Relaxed point defects in Nd2Zr2O7 (Fd-3m)

Each is one defect in a periodic cell, named by the atoms that it adds and removes. Nearby atoms may have rearranged, and its site needn't be the most stable one. Unless it was free, the lattice is the bulk crystal's, which may come from another functional.

O in place of one Nd atom (Nd15O57Zr16, charge +1), loosely relaxed in r2SCAN:
88
Lattice="0 10.7092 0 -10.7092 0 0 0 0 10.7092" pbc="T T T"
Zr -5.397 0.012 0.012
Zr -2.751 2.729 0.008
Zr -10.695 5.313 0.007
Zr -7.988 7.959 0.005
Nd -7.891 2.82 0.12
Nd -2.518 8.183 0.161
O -9.605 1.084 0.865
O -1.369 4.039 0.916
O -6.672 9.339 0.914
O -4.097 3.656 1.34
O -7.058 6.613 1.335
O -3.961 6.745 1.324
O -0.845 6.712 1.301
O -3.997 9.858 1.301
O -6.357 1.331 1.387
O -9.377 4.349 1.384
O -2.025 1.481 1.471
O -9.229 8.689 1.47
O -6.737 3.972 1.89
O -1.426 9.281 2.069
Nd -0.186 2.608 2.605
Nd -8.096 10.527 2.61
Zr -2.712 0.009 2.717
Zr -5.354 2.659 2.712
Zr -8.05 5.356 2.708
Nd -2.703 5.366 2.682
Zr -10.698 7.997 2.719
Nd -5.341 8.002 2.68
O -4.05 1.334 3.669
O -9.371 6.661 3.668
O -4.421 4.005 4.029
O -1.329 3.963 3.966
O -6.701 6.288 4.024
O -1.343 7.004 4.019
O -9.745 9.344 4.048
O -6.74 9.377 3.969
O -3.699 9.363 4.02
O -1.366 0.959 4.053
O -6.656 1.785 4.076
O -8.929 4.051 4.068
O -9.372 1.339 4.223
O -4.029 6.676 4.411
Zr -10.692 0.013 5.308
Zr -8.059 2.654 5.313
Nd -2.746 2.685 5.324
Nd -0.007 5.375 5.32
Nd -8.027 7.969 5.328
Zr -2.675 8.029 5.331
Nd -5.321 10.692 5.32
Zr -5.355 5.358 5.354
O -1.31 9.376 6.066
O -6.706 4.005 6.22
O -4.025 1.333 6.704
O -0.8 1.306 6.747
O -7.197 1.355 6.73
O -9.363 3.534 6.718
O -4.033 4.455 6.697
O -9.378 6.685 6.7
O -6.254 6.682 6.696
O -1.819 6.714 6.693
O -3.994 8.886 6.687
O -9.39 9.891 6.735
O -1.361 4.047 7.026
O -6.655 9.357 7.032
Nd -5.373 2.698 8.009
Zr -0.131 2.802 7.975
Nd -8.021 5.343 8.013
Zr -2.691 5.411 8.039
Zr -5.293 8.021 8.039
Zr -7.911 10.577 7.975
Nd -2.617 0.104 8.149
Nd -10.631 8.096 8.122
O -3.948 6.761 8.952
O -1.515 2.036 9.244
O -9.459 1.25 9.33
O -1.258 6.113 9.328
O -8.699 9.202 9.25
O -1.434 9.28 9.257
O -4.592 9.458 9.325
O -6.796 0.967 9.408
O -9.736 3.917 9.402
O -6.683 4.03 9.406
O -3.664 4.081 9.363
O -6.63 7.055 9.361
O -4.093 1.38 9.819
O -9.33 6.617 9.814
O -10.081 0.587 10.357
Nd -5.266 5.446 10.649

O in place of one Nd atom (Nd15O57Zr16, charge -1), loosely relaxed in r2SCAN:
88
Lattice="0 10.7092 0 -10.7092 0 0 0 0 10.7092" pbc="T T T"
Nd -5.338 5.336 0.016
Zr -8.031 7.939 0.061
Nd -2.582 8.126 0.179
O -1.302 3.973 0.838
O -6.759 9.399 0.804
O -6.017 1.322 1.315
O -4.019 3.707 1.338
O -9.343 4.581 1.273
O -7.062 6.668 1.318
O -3.973 6.74 1.321
O -4.049 9.739 1.35
O -9.235 1.438 1.445
O -2.088 1.416 1.417
O -0.922 6.663 1.356
O -9.242 8.619 1.519
O -6.673 4.011 1.842
O -1.482 9.218 2.045
Nd -0.18 2.503 2.506
Nd -8.174 10.547 2.583
Zr -5.343 2.675 2.676
Zr -8.036 5.309 2.666
Nd -2.69 5.345 2.698
Nd -5.345 8.013 2.718
Zr -0.023 7.964 2.747
Zr -2.736 10.693 2.708
O -4.021 1.339 3.711
O -9.358 6.637 3.668
O -1.316 3.952 3.949
O -1.304 0.84 3.974
O -6.679 1.832 4.005
O -8.919 3.97 3.969
O -4.393 4.028 4.028
O -6.683 6.258 4.013
O -9.83 9.348 4.036
O -6.715 9.381 4.017
O -3.685 9.365 4.04
O -1.337 7.028 4.097
O -4.028 6.695 4.416
O -9.346 1.275 4.581
Nd -5.339 0.013 5.339
Zr -8.035 2.667 5.307
Nd -2.69 2.696 5.345
Nd -10.619 5.254 5.254
Zr -5.363 5.349 5.347
Zr -2.713 8.047 5.349
Nd -8.019 8.021 5.372
Zr -0.002 10.69 5.374
O -6.683 4.014 6.253
O -1.369 9.366 6.3
O -9.358 3.665 6.636
O -7.061 1.321 6.667
O -3.972 1.319 6.741
O -0.922 1.355 6.662
O -4.029 4.417 6.697
O -9.398 6.681 6.682
O -6.226 6.695 6.697
O -4.068 8.915 6.653
O -9.382 9.727 6.713
O -1.913 6.764 6.764
O -1.337 4.097 7.025
O -6.72 9.345 7.187
Zr -8.031 0.062 7.937
Nd -0.112 7.912 7.912
Nd -5.338 2.72 8.009
Zr -0.025 2.748 7.963
Nd -8.021 5.374 8.02
Zr -2.712 5.351 8.046
Nd -2.584 0.176 8.123
Zr -5.302 8.05 8.051
O -9.237 1.525 8.616
O -4.072 6.648 8.914
O -1.477 2.032 9.22
O -9.834 4.035 9.348
O -6.722 7.186 9.344
O -6.764 0.797 9.402
O -6.716 4.012 9.38
O -3.681 4.039 9.365
O -1.37 6.307 9.366
O -4.233 9.364 9.366
O -9.251 9.457 9.453
O -0.937 9.523 9.527
O -4.048 1.348 9.741
O -9.381 6.714 9.728
O -10.413 10.112 10.083
Nd -8.179 2.576 10.546
Zr -2.732 2.707 10.691
Zr -0.003 5.375 10.69
Zr -5.328 10.683 10.682

O in place of one Nd atom (Nd15O57Zr16, charge -3), loosely relaxed in r2SCAN:
88
Lattice="0 10.7092 0 -10.7092 0 0 0 0 10.7092" pbc="T T T"
Nd -5.379 5.33 -0.001
Nd -2.576 8.14 0.106
O -1.328 3.968 0.882
O -6.743 9.379 0.881
O -9.66 1.058 1.057
O -6.056 1.319 1.321
O -4.041 3.681 1.33
O -9.39 4.622 1.312
O -7.037 6.665 1.33
O -4.009 6.699 1.299
O -0.953 6.68 1.304
O -4.029 9.754 1.308
O -2.122 1.432 1.43
O -9.281 8.588 1.429
O -6.677 4.032 1.843
O -8.767 1.929 1.923
O -1.48 9.229 2.046
Nd -0.206 2.548 2.543
Nd -8.181 10.483 2.536
Zr -5.373 2.669 2.666
Zr -8.046 5.328 2.665
Nd -2.717 5.337 2.672
Nd -5.363 7.99 2.676
Zr -0.03 7.953 2.698
Zr -2.751 10.685 2.699
O -4.04 1.334 3.684
O -9.379 6.663 3.678
O -1.326 0.884 3.965
O -6.676 1.84 4.03
O -8.894 4.018 4.017
O -4.418 4.019 4.016
O -1.333 3.961 3.952
O -6.697 6.277 4.015
O -1.363 7.003 4.026
O -9.827 9.372 3.967
O -6.753 9.372 3.951
O -3.706 9.351 4.026
O -4.043 6.672 4.401
O -9.384 1.31 4.619
Nd -5.383 0.002 5.325
Zr -8.046 2.666 5.328
Nd -2.71 2.677 5.332
Zr -5.369 5.341 5.339
Nd -0.008 5.332 5.331
Nd -8.03 7.99 5.341
Zr -0.024 10.683 5.342
Zr -2.697 8.017 5.354
O -1.36 9.346 6.172
O -6.696 4.017 6.273
O -7.034 1.334 6.665
O -4.012 1.305 6.694
O -0.955 1.305 6.675
O -9.377 3.677 6.663
O -4.044 4.396 6.67
O -9.406 6.695 6.697
O -6.306 6.67 6.669
O -1.868 6.666 6.664
O -4.039 8.848 6.669
O -9.401 9.754 6.675
O -1.362 4.027 6.999
O -6.681 9.351 7.001
Nd -5.364 2.681 7.994
Zr -0.034 2.7 7.951
Nd -8.027 5.343 7.988
Zr -2.696 5.354 8.015
Zr -5.352 8.017 8.014
Zr -8.01 10.677 7.955
Nd -2.58 0.102 8.13
Nd -10.602 8.13 8.128
O -9.281 1.431 8.58
O -4.048 6.661 8.835
O -1.48 2.042 9.226
O -8.672 9.23 9.228
O -3.704 4.027 9.349
O -1.363 6.175 9.344
O -6.682 7.009 9.349
O -4.528 9.344 9.35
O -1.417 9.288 9.283
O -6.746 0.878 9.38
O -9.831 3.967 9.372
O -6.754 3.956 9.374
O -4.03 1.307 9.75
O -9.402 6.677 9.753
Nd -8.182 2.536 10.474
Zr -2.751 2.698 10.68
Zr -0.027 5.345 10.679
Zr -8.012 7.957 10.678
Zr -5.364 10.683 10.682

O in place of one Nd atom (Nd15O57Zr16, charge -5), loosely relaxed in r2SCAN:
88
Lattice="0 10.7092 0 -10.7092 0 0 0 0 10.7092" pbc="T T T"
Nd -5.405 5.304 0.046
Nd -2.615 8.091 0.073
O -9.843 0.835 0.825
O -1.289 3.892 0.819
O -6.817 9.422 0.819
O -6.04 1.338 1.339
O -2.184 1.333 1.33
O -3.987 3.65 1.347
O -9.378 4.737 1.349
O -1.006 6.619 1.32
O -7.045 6.724 1.349
O -4.026 6.681 1.329
O -9.367 8.519 1.334
O -4.095 9.713 1.322
O -6.504 4.204 1.918
O -1.555 9.152 2.015
O -8.491 2.27 2.277
Nd -0.072 2.373 2.371
Nd -8.322 10.668 2.383
Zr -5.363 2.687 2.685
Zr -8.014 5.345 2.692
Nd -2.677 5.311 2.673
Nd -5.403 8.029 2.672
Zr -0.043 7.952 2.668
Zr -2.754 10.658 2.669
O -3.986 1.349 3.648
O -9.354 6.734 3.66
O -1.283 0.821 3.888
O -1.264 3.912 3.906
O -9.896 9.441 3.878
O -6.795 9.443 3.907
O -4.375 4.035 4.031
O -6.663 6.346 4.031
O -1.342 6.985 4.05
O -3.714 9.363 4.053
O -6.503 1.926 4.204
O -8.755 4.237 4.237
O -4.023 6.677 4.437
O -9.375 1.349 4.742
Nd -5.407 0.046 5.3
Zr -8.014 2.694 5.348
Nd -2.675 2.674 5.306
Nd -10.661 5.306 5.305
Zr -5.362 5.343 5.341
Nd -8.03 8.028 5.306
Zr -0.024 10.684 5.328
Zr -2.688 8.015 5.356
O -1.355 9.354 6.193
O -6.662 4.035 6.342
O -1.01 1.32 6.617
O -9.386 9.7 6.613
O -4.025 1.329 6.676
O -7.041 1.352 6.725
O -9.353 3.665 6.735
O -4.024 4.435 6.674
O -9.379 6.684 6.68
O -6.284 6.679 6.676
O -1.847 6.705 6.705
O -4 8.845 6.707
O -1.343 4.05 6.98
O -6.654 9.364 6.976
Zr -8.033 10.66 7.947
Nd -5.399 2.672 8.023
Zr -0.045 2.671 7.951
Nd -8.03 5.313 8.021
Zr -2.687 5.354 8.014
Zr -5.356 8.018 8.014
Nd -2.617 0.073 8.088
Nd -10.634 8.089 8.088
O -9.367 1.337 8.503
O -4.001 6.706 8.835
O -8.685 9.151 9.149
O -1.556 2.016 9.152
O -1.452 9.257 9.254
O -6.822 0.816 9.424
O -9.897 3.877 9.439
O -6.792 3.915 9.432
O -3.718 4.055 9.361
O -1.357 6.193 9.353
O -6.652 6.985 9.363
O -4.532 9.353 9.353
O -4.098 1.324 9.714
O -9.385 6.612 9.705
Nd -8.317 2.385 10.674
Zr -2.757 2.672 10.655
Zr -0.026 5.326 10.681
Zr -8.035 7.95 10.659
Zr -5.389 10.685 10.685

O in place of one Nd atom (Nd15O57Zr16, charge -2, atomic moments summing to 0.8 μB), loosely relaxed in r2SCAN:
88
Lattice="0 10.7092 0 -10.7092 0 0 0 0 10.7092" pbc="T T T"
Zr -10.708 5.334 0.018
Zr -5.37 10.706 0.017
Nd -5.393 5.309 0.069
Nd -2.68 8.027 0.138
O -1.322 3.973 0.892
O -6.729 9.378 0.889
O -9.361 4.549 1.339
O -6.147 1.326 1.356
O -9.294 1.405 1.422
O -2.069 1.419 1.428
O -4.033 3.677 1.376
O -0.955 6.636 1.368
O -7.023 6.668 1.373
O -3.995 6.709 1.354
O -9.283 8.636 1.429
O -4.066 9.742 1.365
O -6.676 4.022 1.849
O -1.51 9.193 2.007
Nd -0.159 2.507 2.549
Nd -8.177 10.546 2.543
Zr -5.355 2.674 2.697
Zr -8.025 5.345 2.694
Nd -2.676 5.347 2.727
Nd -5.358 8.021 2.735
Zr -0.023 7.976 2.706
Zr -2.73 10.679 2.705
O -4.022 1.35 3.682
O -9.354 6.675 3.675
O -1.313 0.851 3.968
O -8.873 4.034 4.048
O -1.307 3.974 3.994
O -6.671 6.285 4.05
O -9.837 9.382 3.977
O -6.723 9.398 3.995
O -6.668 1.828 4.05
O -4.416 4.032 4.051
O -1.328 7.038 4.086
O -3.664 9.372 4.083
O -9.372 1.337 4.539
O -4.006 6.695 4.461
Nd -5.379 0.049 5.332
Nd -10.644 5.315 5.324
Zr -8.031 2.668 5.36
Nd -2.678 2.708 5.369
Zr -5.348 5.358 5.372
Nd -8.006 8.04 5.356
Zr -2.658 8.043 5.4
Zr -10.706 10.706 5.361
O -6.671 4.032 6.303
O -1.323 9.38 6.291
O -0.947 1.381 6.622
O -9.325 9.76 6.627
O -3.997 1.348 6.726
O -7.041 1.353 6.693
O -9.35 3.662 6.689
O -4.003 4.456 6.719
O -9.356 6.708 6.719
O -6.248 6.7 6.721
O -1.793 6.744 6.76
O -3.966 8.913 6.752
O -1.322 4.093 7.037
O -6.614 9.384 7.038
Nd -5.365 2.705 8.039
Zr -0.034 2.706 7.979
Nd -7.985 5.349 8.03
Zr -8.001 10.672 7.985
Nd -2.704 0.132 8.091
Zr -2.662 5.377 8.061
Nd -10.582 7.988 8.086
Zr -5.327 8.046 8.059
O -9.288 1.421 8.661
O -0.444 10.252 8.845
O -3.957 6.748 8.922
O -1.553 2.105 9.184
O -8.59 9.15 9.185
O -6.733 0.87 9.399
O -9.845 3.97 9.395
O -6.732 3.975 9.41
O -3.689 4.09 9.399
O -1.316 6.319 9.396
O -6.612 7.015 9.399
O -4.378 9.388 9.395
O -1.187 9.517 9.685
O -4.065 1.354 9.778
O -9.351 6.638 9.773
Nd -8.188 2.536 10.57
Zr -2.741 2.714 10.708
Zr -7.99 7.959 10.707

O in place of one Nd atom (Nd15O57Zr16, charge -4, atomic moments summing to 0.9 μB), loosely relaxed in r2SCAN:
88
Lattice="0 10.7092 0 -10.7092 0 0 0 0 10.7092" pbc="T T T"
Nd -5.411 5.298 0.057
Nd -2.614 8.09 0.066
O -1.3 3.907 0.832
O -6.801 9.41 0.831
O -9.825 0.875 0.872
O -6.023 1.337 1.335
O -4.006 3.672 1.343
O -9.377 4.73 1.347
O -0.996 6.632 1.321
O -7.025 6.708 1.344
O -4.026 6.681 1.326
O -4.08 9.72 1.322
O -2.174 1.374 1.372
O -9.33 8.532 1.374
O -6.585 4.126 1.904
O -1.531 9.177 2.023
O -8.639 2.091 2.084
Nd -0.175 2.42 2.418
Nd -8.279 10.554 2.42
Zr -5.348 2.685 2.683
Nd -2.687 5.335 2.684
Zr -8.018 5.37 2.689
Zr -0.049 7.947 2.68
Nd -5.375 8.021 2.683
Zr -2.762 10.655 2.681
O -4.005 1.345 3.672
O -9.36 6.714 3.682
O -1.298 0.833 3.904
O -1.279 3.923 3.917
O -9.882 9.425 3.895
O -6.786 9.43 3.915
O -4.387 4.036 4.033
O -6.666 6.336 4.034
O -1.345 6.99 4.049
O -6.588 1.903 4.122
O -8.785 4.137 4.137
O -3.713 9.361 4.051
O -4.021 6.68 4.431
O -9.375 1.346 4.721
Nd -5.408 0.059 5.298
Nd -2.685 2.686 5.33
Nd -10.647 5.303 5.301
Zr -5.358 5.349 5.346
Nd -8.02 8.022 5.33
Zr -0.02 10.69 5.328
Zr -8.019 2.688 5.37
Zr -2.683 8.021 5.365
O -1.352 9.36 6.195
O -6.666 4.036 6.328
O -0.997 1.322 6.63
O -9.387 9.712 6.626
O -7.023 1.346 6.707
O -4.025 1.331 6.682
O -9.359 3.683 6.713
O -4.022 4.431 6.678
O -9.374 6.682 6.685
O -6.287 6.682 6.681
O -1.842 6.709 6.708
O -3.998 8.852 6.708
O -1.344 4.05 6.986
O -6.656 9.363 6.982
Zr -0.052 2.683 7.948
Zr -8.025 10.653 7.943
Nd -5.376 2.689 8.019
Nd -8.013 5.332 8.021
Zr -2.682 5.365 8.02
Zr -5.345 8.023 8.02
Nd -2.617 0.062 8.087
Nd -10.647 8.087 8.087
O -9.33 1.375 8.521
O -3.999 6.709 8.84
O -1.532 2.02 9.176
O -8.682 9.176 9.175
O -1.435 9.273 9.27
O -6.805 0.825 9.411
O -9.885 3.896 9.424
O -6.786 3.918 9.426
O -3.713 4.053 9.36
O -1.352 6.198 9.358
O -6.655 6.991 9.362
O -4.522 9.357 9.356
O -4.083 1.324 9.718
O -9.385 6.626 9.712
Nd -8.278 2.42 10.547
Zr -2.763 2.683 10.653
Zr -0.021 5.329 10.688
Zr -8.026 7.944 10.655
Zr -5.38 10.688 10.688

O in place of one Zr atom (Nd16O57Zr15, charge +2, atomic moments summing to 1.7 μB), loosely relaxed in r2SCAN:
88
Lattice="0 10.7092 0 -10.7092 0 0 0 0 10.7092" pbc="T T T"
Zr -2.661 2.653 0.01
Nd -5.332 5.329 0.027
Nd -10.704 10.676 0.008
O -1.33 4.001 0.932
O -6.694 9.377 0.871
O -9.372 1.324 1.335
O -6.25 1.342 1.349
O -9.371 4.445 1.336
O -0.877 6.688 1.312
O -9.362 8.906 1.348
O -4.016 9.812 1.322
O -1.763 1.32 1.351
O -3.988 3.558 1.396
O -7.117 6.704 1.378
O -3.993 6.696 1.367
O -6.667 4.027 1.824
O -1.336 9.343 1.754
Nd -5.36 8.168 2.543
Zr -8.101 5.284 2.608
Nd -2.555 5.322 2.592
Zr -5.375 2.639 2.681
Nd -0.04 2.618 2.682
Zr -0.014 8.017 2.675
Nd -8.054 10.686 2.656
Zr -2.673 10.686 2.683
O -4.035 1.291 3.582
O -9.328 6.707 3.593
O -4.17 4.008 3.905
O -1.327 0.876 4.005
O -6.667 1.795 4.043
O -8.886 4.024 4.038
O -1.275 4.002 4.024
O -1.454 7.104 3.978
O -3.563 9.285 3.986
O -9.84 9.382 4.009
O -6.712 9.392 3.998
O -6.61 6.417 4.098
O -9.36 1.339 4.454
O -4.416 6.799 4.615
O -5.597 6.13 5.118
Zr -8.024 2.64 5.335
Nd -8.169 8.169 5.345
Zr -0.008 0.033 5.359
Nd -2.696 2.714 5.389
Nd -10.684 5.326 5.377
Zr -2.633 8.083 5.433
Nd -5.345 10.681 5.367
O -6.103 6.804 6.292
O -1.329 9.35 6.256
O -6.784 3.993 6.539
O -7.134 1.288 6.672
O -4.012 1.293 6.696
O -0.895 1.316 6.725
O -9.312 3.565 6.715
O -3.998 4.217 6.73
O -9.338 6.695 6.715
O -1.803 6.662 6.674
O -3.992 8.986 6.716
O -9.389 9.808 6.692
O -1.287 4.021 7.125
O -6.725 9.283 7.147
Zr -10.699 2.655 8.043
Nd -5.314 2.709 8.024
Zr -2.752 5.29 7.959
Zr -8.028 10.684 8.036
Nd -2.648 0.041 8.054
Nd -0.001 8.002 8.064
Zr -5.277 8.082 8.073
Nd -8.113 5.321 8.151
O -9.359 1.322 8.942
O -4.036 6.663 8.901
O -1.361 6.205 9.349
O -6.732 7.104 9.253
O -6.705 0.872 9.383
O -1.317 1.784 9.388
O -9.774 4.002 9.378
O -6.686 4.004 9.437
O -3.579 4.024 9.429
O -8.954 9.345 9.374
O -4.455 9.35 9.38
O -1.338 9.355 9.371
O -3.983 1.315 9.811
O -9.397 6.689 9.827
Zr -5.348 0.028 10.699
Nd -8.034 2.617 10.665
Zr -0.045 5.343 10.663
Zr -8.032 8.018 10.696
Nd -2.646 8.002 10.707

O in place of one Zr atom (Nd16O57Zr15, charge +4), loosely relaxed in r2SCAN:
88
Lattice="0 10.7092 0 -10.7092 0 0 0 0 10.7092" pbc="T T T"
Zr -2.674 2.664 0.002
Zr -8.034 8.031 0.011
Nd -10.695 10.701 0.006
Zr -5.349 10.697 0.031
Zr -10.694 5.342 0.063
Nd -2.638 8.082 0.098
O -1.341 4.016 0.917
O -6.706 9.384 0.907
O -9.36 1.333 1.337
O -1.771 1.342 1.346
O -6.232 1.353 1.347
O -4.01 6.685 1.349
O -4.012 9.804 1.348
O -3.986 3.59 1.432
O -9.358 4.428 1.375
O -7.113 6.698 1.373
O -0.905 6.676 1.366
O -9.376 8.884 1.354
O -6.668 4.02 1.824
O -1.334 9.356 1.767
Zr -8.061 5.299 2.646
Nd -2.583 5.333 2.596
Nd -5.37 8.151 2.564
Zr -5.375 2.625 2.68
Nd -0.031 2.627 2.653
Zr -0.01 8.022 2.703
Nd -8.04 10.698 2.671
Zr -2.665 10.689 2.681
O -4.002 1.314 3.591
O -9.343 6.701 3.591
O -1.305 0.889 4.013
O -6.688 1.718 4.002
O -1.308 3.991 4.009
O -1.457 7.1 4.016
O -3.545 9.312 4.007
O -9.823 9.392 4.02
O -6.697 9.401 4.018
O -8.833 4.056 4.082
O -6.659 6.499 4.093
O -4.424 3.989 4.271
O -9.337 1.374 4.49
O -4.456 6.844 4.632
O -5.645 6.17 5.104
Nd -2.559 2.503 5.317
Zr -7.98 2.627 5.324
Nd -10.682 5.347 5.348
Zr -10.68 0.02 5.365
Zr -2.637 8.104 5.448
Nd -8.152 8.175 5.36
Nd -5.331 10.698 5.361
O -4.671 4.094 5.721
O -6.017 3.731 6.094
O -6.149 6.739 6.322
O -1.319 9.363 6.271
O -7.147 1.338 6.735
O -3.986 1.335 6.723
O -0.873 1.323 6.709
O -9.358 6.707 6.721
O -1.808 6.674 6.708
O -3.994 9.007 6.733
O -9.389 9.813 6.716
O -9.227 3.609 6.75
O -1.434 3.984 7.087
O -6.722 9.313 7.147
Zr -10.687 2.679 8.028
Nd -2.637 0.037 8.069
Nd -10.67 8.082 8.059
Zr -5.29 8.098 8.071
Zr -8.042 10.691 8.054
Nd -5.393 2.47 8.178
Nd -8.184 5.363 8.213
Zr -2.55 5.416 8.155
O -4.062 6.618 8.833
O -9.365 1.35 8.944
O -3.605 3.96 9.26
O -6.726 7.11 9.266
O -6.692 0.868 9.405
O -1.32 1.811 9.38
O -9.844 4.03 9.394
O -6.71 3.993 9.361
O -1.336 6.264 9.424
O -4.453 9.322 9.413
O -8.952 9.361 9.391
O -1.339 9.363 9.393
O -3.99 1.29 9.844
O -9.385 6.683 9.84
Nd -8.026 2.643 10.703
Nd -5.359 5.352 10.688

O in place of one Zr atom (Nd16O57Zr15, charge -2), loosely relaxed in r2SCAN:
88
Lattice="0 10.7092 0 -10.7092 0 0 0 0 10.7092" pbc="T T T"
Nd -0.116 0.025 0.043
Zr -10.682 5.331 0.023
Nd -5.414 5.382 0.035
Nd -2.687 7.984 0.024
O -1.324 3.958 0.905
O -6.736 9.388 0.902
O -4.077 3.597 1.171
O -6.263 1.347 1.296
O -1.938 1.254 1.269
O -9.416 1.35 1.311
O -7.157 6.677 1.263
O -0.89 6.672 1.342
O -9.392 8.945 1.342
O -4.046 9.774 1.27
O -9.337 4.497 1.372
O -4.031 6.687 1.419
O -1.363 9.328 1.726
O -6.648 4.064 1.869
Nd -5.491 8.098 2.575
Zr -2.731 10.625 2.646
Nd -8.088 0.025 2.69
Zr -5.34 2.685 2.68
Nd -10.49 2.841 2.718
Nd -2.728 5.196 2.654
Zr -0.007 8.003 2.684
Zr -7.907 5.447 2.782
O -4.11 1.139 3.585
O -9.419 6.681 3.606
O -4.12 3.782 3.815
O -6.692 6.574 3.897
O -3.625 9.141 3.925
O -1.393 0.809 3.984
O -6.7 1.863 4.008
O -1.248 3.991 4.025
O -8.844 4.06 4.031
O -1.375 7.18 4.021
O -9.848 9.416 3.972
O -6.74 9.456 4.01
O -9.377 1.394 4.439
O -3.631 6.218 4.823
Nd -2.707 2.559 5.175
Zr -10.69 0.051 5.32
Nd -7.978 7.943 5.334
Nd -5.427 0.002 5.381
Zr -7.939 2.791 5.418
Zr -2.636 8.074 5.402
Nd -0.098 5.399 5.451
O -4.475 5.663 5.873
O -1.363 9.412 6.27
O -6.747 3.922 6.547
O -3.835 4.465 6.457
O -7.154 1.271 6.622
O -4.06 8.92 6.648
O -4.026 1.358 6.685
O -0.887 1.37 6.651
O -9.441 3.607 6.653
O -9.433 6.713 6.697
O -9.407 9.825 6.697
O -6.601 6.806 6.798
O -1.698 6.766 6.773
O -1.333 4.075 7.21
O -6.675 9.431 7.157
Nd -7.99 5.359 7.949
Zr -5.441 7.943 7.946
Zr -8.057 0.005 8.003
Nd -5.413 2.702 8.001
Zr -0.024 2.691 8.004
Zr -2.677 5.43 8.048
Nd -10.671 8.09 8.029
Nd -2.756 10.686 8.057
O -9.36 1.369 8.918
O -4.063 6.672 8.964
O -3.582 3.954 9.202
O -6.703 0.957 9.326
O -1.346 1.732 9.344
O -4.509 9.373 9.311
O -9.83 3.986 9.401
O -6.706 4.038 9.434
O -1.395 6.22 9.433
O -6.69 7.167 9.423
O -8.953 9.391 9.359
O -1.381 9.353 9.378
O -4.018 1.305 9.783
O -9.426 6.727 9.807
Nd -8.051 2.637 10.641
Zr -2.7 2.67 10.652
Zr -8.08 8.04 10.685
Zr -5.373 10.701 10.658

O in place of one Zr atom (Nd16O57Zr15, charge -4), loosely relaxed in r2SCAN:
88
Lattice="0 10.7092 0 -10.7092 0 0 0 0 10.7092" pbc="T T T"
Nd -8.012 2.707 0.04
O -1.344 4.001 0.842
O -6.724 9.388 0.861
O -4.076 3.559 1.229
O -9.376 1.331 1.327
O -6.257 1.34 1.331
O -1.791 1.342 1.321
O -9.373 4.475 1.337
O -7.135 6.66 1.28
O -4.036 6.687 1.275
O -0.906 6.71 1.313
O -9.368 8.905 1.34
O -4.011 9.824 1.309
O -6.702 4.013 1.822
O -1.334 9.381 1.769
Nd -8.006 0.042 2.695
Nd -10.658 2.704 2.698
Zr -5.319 2.733 2.722
Nd -2.75 5.348 2.693
Zr -7.963 5.404 2.746
Nd -5.4 7.936 2.707
Zr -0.017 8.014 2.675
Zr -2.691 10.69 2.672
O -4.073 1.256 3.572
O -9.431 6.659 3.575
O -4.166 3.895 3.874
O -6.792 6.511 3.916
O -1.348 0.947 3.99
O -6.701 1.834 4.007
O -8.89 4.013 4.007
O -1.297 4.006 3.989
O -3.914 6.818 4.034
O -1.291 7.097 4.043
O -9.846 9.387 3.984
O -6.691 9.427 4.022
O -3.495 9.427 4.089
O -9.378 1.342 4.446
Nd -2.743 2.667 5.23
Zr -2.79 7.846 5.304
Nd -8.008 7.934 5.306
Zr -0.039 10.687 5.346
Zr -7.984 2.735 5.391
Nd -0.043 5.354 5.368
Nd -5.321 10.637 5.389
O -1.386 9.362 6.23
O -6.83 3.898 6.539
O -7.138 1.258 6.636
O -9.48 3.558 6.631
O -4.171 5.777 6.554
O -4.06 8.823 6.648
O -0.91 1.309 6.695
O -4.029 1.355 6.685
O -4.024 4.288 6.671
O -9.441 6.685 6.675
O -1.631 6.716 6.695
O -9.395 9.823 6.695
O -6.678 6.83 6.792
O -1.375 4.023 7.136
O -6.612 9.434 7.228
Zr -5.403 7.847 7.922
Nd -5.48 2.679 7.971
Zr -0.036 2.681 8.008
Nd -8.002 5.351 7.959
Zr -2.723 5.401 7.989
Nd -0.039 8.031 7.981
Zr -8.036 10.691 8.02
Nd -2.697 10.707 8.007
O -9.386 1.343 8.922
O -4.009 6.721 9.082
O -1.363 1.724 9.345
O -3.582 4.022 9.329
O -1.354 6.288 9.35
O -4.483 9.363 9.32
O -6.717 0.953 9.361
O -9.861 3.999 9.366
O -6.718 4.013 9.419
O -6.665 7.092 9.418
O -8.938 9.379 9.373
O -1.354 9.387 9.36
O -4.013 1.31 9.794
O -9.393 6.708 9.798
Nd -0.013 0.004 10.698
Zr -2.7 2.681 10.671
Nd -5.338 5.358 10.671
Zr -0.009 5.361 10.698
Zr -8.032 8.015 10.691
Nd -2.736 8.029 10.676
Zr -5.363 10.688 10.667
